Relaxed point defects in Cd2SiO4 (Fd-3m)

Each is one defect in a periodic cell, named by the atoms that it adds and removes. Nearby atoms may have rearranged, and its site needn't be the most stable one. Unless it was free, the lattice is the bulk crystal's, which may come from another functional.

Si in place of one O atom (Cd24O47Si13, charge -1, atomic moments summing to 0.6 μB), loosely relaxed in r2SCAN:
84
Lattice="-8.6931 -4.3466 4.3466 -4.3466 4.3466 8.6931 -4.3466 8.6931 -4.3466" pbc="T T T"
O -6.671 6.468 -2.253
Cd -4.388 6.469 -2.17
O -8.775 6.727 -0.356
O -4.491 2.318 -0.123
O -6.425 4.223 -0.136
O -11.168 4.283 -0.069
Cd -2.223 2.158 0.019
Cd -6.532 6.51 -0.002
O -4.234 6.397 0.125
O -6.61 8.841 0.13
Cd -8.868 4.53 0.16
Si -12.134 5.204 0.893
Si -7.626 1.11 1.075
Si -7.537 9.848 1.064
O -8.575 0.143 2.03
O -6.643 2.028 2.045
O -13.056 4.361 1.952
O -4.269 4.481 2.029
Cd -6.618 4.298 2.143
Si -10.596 6.251 2.1
O -8.448 8.959 2.084
O -4.549 -0.03 2.207
Cd -2.275 0.008 2.195
Cd -4.363 2.225 2.168
Cd -10.782 8.759 2.244
O -10.8 2.179 2.308
O -2.055 2.297 2.296
O -8.822 3.934 2.341
O -6.149 6.643 2.288
Cd -8.254 6.693 2.29
Si -5.457 -1.03 3.169
Si -9.812 3.082 3.297
Si -5.318 7.654 3.272
O -6.406 -0.11 4.166
O -10.766 4.055 4.223
O -6.361 8.527 4.207
O -8.848 10.979 4.197
O -8.854 2.161 4.293
Cd -6.534 2.158 4.337
Cd -13.003 4.397 4.306
Cd -4.373 4.372 4.312
O -13.248 6.666 4.259
O -8.664 -2.394 4.39
Cd -8.676 -0.085 4.37
Cd -8.73 8.715 4.367
O -11.024 0.108 4.492
O -4.184 2.071 4.453
O -6.643 4.467 4.469
Cd -10.849 6.697 4.507
O -8.46 6.446 4.6
O -11.009 8.962 4.595
Si -11.985 1.083 5.427
Si -7.564 5.414 5.473
Si -11.997 9.857 5.522
O -11.031 2.028 6.397
Cd -10.834 4.332 6.45
O -8.54 4.435 6.386
O -6.597 6.34 6.45
O -15.264 6.45 6.351
Cd -6.528 8.63 6.527
O -12.932 8.875 6.467
O -8.837 -0.153 6.645
Cd -8.716 2.11 6.565
O -6.422 2.285 6.629
O -4.515 4.183 6.604
Cd -12.997 6.593 6.581
O -13.099 4.292 6.669
O -10.724 6.64 6.686
O -8.83 8.554 6.666
Si -9.803 -1.086 7.604
Si -5.455 3.241 7.586
Si -9.795 7.627 7.634
O -10.768 -0.09 8.506
O -6.42 4.186 8.541
O -13.105 2.333 8.59
Cd -8.721 4.381 8.647
Cd -10.865 2.223 8.675
Cd -15.2 6.422 8.656
O -11.023 4.519 8.783
O -12.918 6.445 8.837
O -8.606 2.089 8.878
Cd -10.857 0.006 10.758
Cd -13.036 2.165 10.838
O -10.786 2.338 10.95

Si in place of one Cd atom (Cd23O48Si13, charge +2), loosely relaxed in r2SCAN:
84
Lattice="-8.6931 -4.3466 4.3466 -4.3466 4.3466 8.6931 -4.3466 8.6931 -4.3466" pbc="T T T"
O -6.538 6.352 -2.291
Cd -4.245 6.639 -2.295
Cd -6.433 8.725 -2.217
Si -5.44 3.274 -0.712
O -8.802 6.604 -0.135
Cd -2.162 2.234 0.034
O -4.462 2.266 0.026
O -6.471 4.221 0.036
O -11.096 4.329 0.012
O -4.228 6.313 0.045
Cd -6.57 6.492 -0.039
O -6.689 8.829 0.052
Cd -8.868 4.301 0.166
Si -11.95 5.416 0.897
Si -7.607 9.812 1.024
Si -7.598 1.105 1.082
O -10.881 6.453 1.646
O -8.505 0.119 2.044
O -6.655 2.085 2.036
O -4.22 4.447 1.998
O -8.499 8.907 2.042
Cd -10.778 0.101 2.111
O -12.809 4.616 2.08
O -10.695 2.346 2.237
Cd -8.58 6.731 2.221
Cd -10.674 8.829 2.233
O -4.408 -0.182 2.292
Cd -4.329 2.109 2.259
O -2.002 2.342 2.312
Cd -6.556 4.385 2.279
O -6.346 6.656 2.281
O -8.882 4.365 2.436
Si -5.397 -1.097 3.269
Si -9.777 3.24 3.272
Si -5.416 7.589 3.291
Cd -11.25 6.102 3.66
O -6.317 -0.087 4.207
O -8.814 2.285 4.208
O -8.951 11.039 4.199
O -8.597 -2.332 4.346
Cd -6.546 2.219 4.332
O -10.787 4.111 4.284
Cd -4.32 4.359 4.298
O -13.203 6.658 4.289
O -6.376 8.473 4.255
Cd -8.589 -0.049 4.355
O -10.964 0.147 4.425
O -4.245 2.096 4.467
Cd -13.183 4.197 4.479
O -6.784 4.632 4.503
O -8.817 6.613 4.716
O -10.77 8.601 4.712
Si -11.946 1.062 5.405
Si -9.716 7.686 5.544
Si -11.905 9.754 5.543
Si -7.663 5.48 5.559
O -15.299 6.439 6.252
O -11.006 2.023 6.38
O -8.656 4.528 6.446
O -6.76 6.497 6.449
Cd -8.74 2.124 6.495
Cd -10.902 4.321 6.53
O -12.821 8.783 6.474
O -6.472 2.373 6.616
O -4.529 4.24 6.577
Cd -13.036 6.528 6.561
O -8.661 -0.187 6.692
O -13.157 4.231 6.69
O -10.581 6.812 6.678
O -8.927 8.49 6.737
Si -9.747 -1.055 7.612
Si -5.477 3.315 7.573
Cd -15.49 6.263 8.442
O -10.689 -0.067 8.536
O -13.124 2.267 8.543
O -6.426 4.288 8.539
Cd -10.825 2.203 8.714
Cd -8.665 4.248 8.736
O -8.418 1.902 8.802
O -10.957 4.527 8.789
O -12.91 6.389 8.804
Cd -10.845 0.022 10.821
Cd -13.081 2.178 10.799
O -10.707 2.306 10.987

One Cd vacancy (Cd51O104Si26, charge -2), relaxed in r2SCAN:
181
Lattice="13.0397 4.3466 0 4.3466 0 13.0397 0 -13.0397 4.3466" pbc="T T T"
Si 9.795 1.079 1.076
O 4.459 -4.208 2.029
O 6.384 -2.308 2.042
O 8.838 0.123 2.036
O 10.758 2.034 2.03
Cd 2.164 -4.343 2.155
Cd 8.694 -2.164 2.163
Cd 6.51 0.002 2.189
Cd 13.055 2.175 2.157
O 2.319 -2.013 2.305
O 11 -2.043 2.306
O 4.231 -0.08 2.32
O 12.914 -0.134 2.283
Si 7.614 -5.427 3.257
Si 11.968 -1.09 3.254
Si 3.272 -1.042 3.265
O 11.018 -8.823 4.222
O 8.583 -6.377 4.208
O 6.657 -4.468 4.211
O 4.227 -2.017 4.213
O 12.921 -2.046 4.21
O 2.324 -0.084 4.226
O 11.018 -0.127 4.213
O 8.626 2.263 4.194
Cd 6.515 -10.849 4.347
O 4.236 -10.707 4.252
O 2.33 -8.803 4.25
Cd 8.715 -8.689 4.328
Cd 2.188 -6.527 4.327
Cd 4.341 -4.314 4.319
Cd 8.724 -0.018 4.347
Cd 10.899 2.187 4.342
O 6.432 -8.534 4.41
O 4.504 -6.601 4.409
Cd 10.884 -6.517 4.364
Cd 13.106 -4.362 4.4
O 2.028 -4.202 4.45
Cd 6.537 -2.193 4.353
O 13.19 -6.644 4.502
O 10.767 -4.22 4.495
O 8.843 -2.315 4.471
O 6.44 0.076 4.507
O 13.177 2.073 4.458
Si 5.457 -7.578 5.363
Si 9.791 -3.269 5.439
Si 14.12 1.1 5.416
Si 1.137 -11.912 5.478
Si 5.46 1.029 5.459
O 4.524 -8.508 6.296
O 6.432 -6.617 6.305
O 2.087 -10.957 6.426
O 13.198 -8.552 6.395
O 8.833 -4.222 6.393
O 2.032 -2.291 6.376
O 10.741 -2.3 6.391
O 4.501 0.084 6.438
O 13.154 0.149 6.37
Cd 10.906 -8.69 6.523
Cd 8.709 -6.53 6.533
Cd 6.513 -4.355 6.536
Cd 4.347 -2.173 6.519
Cd 13.042 -2.18 6.526
Cd 10.867 0.001 6.52
O 6.737 -10.766 6.616
O 8.63 -8.844 6.61
O 2.266 -6.307 6.605
O 4.192 -4.43 6.602
O 10.992 2.301 6.647
Cd 4.456 -10.684 6.694
Cd 2.347 -8.587 6.692
O 11.029 -6.385 6.657
O 12.946 -4.46 6.673
O 6.662 -2.055 6.663
O 8.58 -0.149 6.67
Si 7.675 -9.799 7.586
Si 3.234 -5.376 7.582
Si 11.986 -5.421 7.62
Si 7.614 -1.101 7.623
O 6.74 -8.871 8.518
O 4.162 -6.309 8.515
O 15.294 -0.076 8.534
Cd 6.342 -6.697 8.586
O 12.949 -6.367 8.579
O 10.99 -4.483 8.564
O 8.557 -2.073 8.582
O 6.667 -0.144 8.59
O 12.89 2.314 8.566
Cd 13.092 -8.632 8.674
Cd 8.641 -4.407 8.712
Cd 10.835 -2.187 8.696
Cd 4.354 -0.032 8.72
Cd 13.01 0.016 8.693
Cd 15.196 2.192 8.685
Cd 2.353 -10.691 8.802
O 10.741 -8.557 8.822
O 8.783 -6.673 8.807
O 6.37 -4.262 8.814
O 4.467 -2.328 8.825
O 13.108 -2.264 8.844
O 10.715 0.127 8.826
O 4.533 -11.077 8.872
O 14.995 -4.17 8.869
Si 9.746 -7.619 9.766
Si 5.422 -3.304 9.774
Si 14.059 -3.242 9.8
Si 9.766 1.09 9.785
Cd 6.345 -8.8 10.695
O 8.786 -8.58 10.713
Cd 4.238 -6.699 10.694
O 10.702 -6.655 10.728
O 4.462 -4.265 10.72
O 6.375 -2.333 10.734
O 10.734 2.043 10.733
O 6.428 -11.08 10.783
O 13.103 -4.196 10.776
O 14.995 -2.273 10.77
O 8.818 0.136 10.756
Cd 2.18 -13.031 10.852
Cd 8.691 -10.86 10.86
Cd 13.023 -6.51 10.853
Cd 10.827 -4.349 10.864
Cd 8.679 -2.172 10.881
Cd 6.528 -0.003 10.886
Cd 15.222 -0.002 10.851
Cd 13.039 2.165 10.874
O 12.899 -8.818 10.991
O 6.607 -6.429 10.96
O 8.535 -4.487 10.992
O 10.975 -2.034 11.009
O 4.234 -0.136 11.01
O 12.894 -0.122 11.003
O 15.349 2.309 10.997
O 4.169 -8.876 11.091
O 15.302 -6.423 11.082
Si 11.942 -9.77 11.945
Si 7.556 -5.474 11.908
Si 3.237 -9.808 12.023
Si 11.938 -1.079 11.963
Si 16.313 3.251 11.96
O 10.965 -8.82 12.891
O 8.543 -6.395 12.884
O 6.645 -4.488 12.894
O 4.225 -2.066 12.905
O 12.894 -2.037 12.919
O 10.986 -0.119 12.92
O 4.191 -10.786 12.977
Cd 8.627 -8.676 12.986
Cd 10.849 -6.523 13.022
O 15.301 -4.506 12.976
Cd 4.365 -4.408 12.985
Cd 6.521 -2.173 13.04
Cd 15.218 -2.191 13.038
Cd 6.508 -10.859 13.062
O 6.364 -8.583 13.136
O 4.458 -6.679 13.136
Cd 13.017 -4.351 13.057
Cd 8.675 0.062 13.094
O 8.813 -10.993 13.175
O 15.076 -8.572 13.175
O 13.151 -6.663 13.177
O 10.714 -4.216 13.164
O 8.815 -2.279 13.173
O 6.395 0.142 13.186
O 15.093 0.118 13.159
O 13.186 2.037 13.159
Si 5.419 -7.621 14.098
Si 14.119 -7.612 14.128
Si 9.767 -3.25 14.119
O 6.383 -6.654 15.05
O 4.484 -8.569 15.094
O 13.161 -8.578 15.078
O 15.072 -6.667 15.1
Cd 10.854 -8.693 15.177
Cd 8.689 -6.515 15.174
Cd 15.226 -4.346 15.249
Cd 4.351 -10.871 15.251
O 8.556 -8.817 15.332
O 11.007 -6.372 15.325
O 12.918 -4.462 15.347
O 6.658 -10.733 15.378
Si 7.622 -9.765 16.329
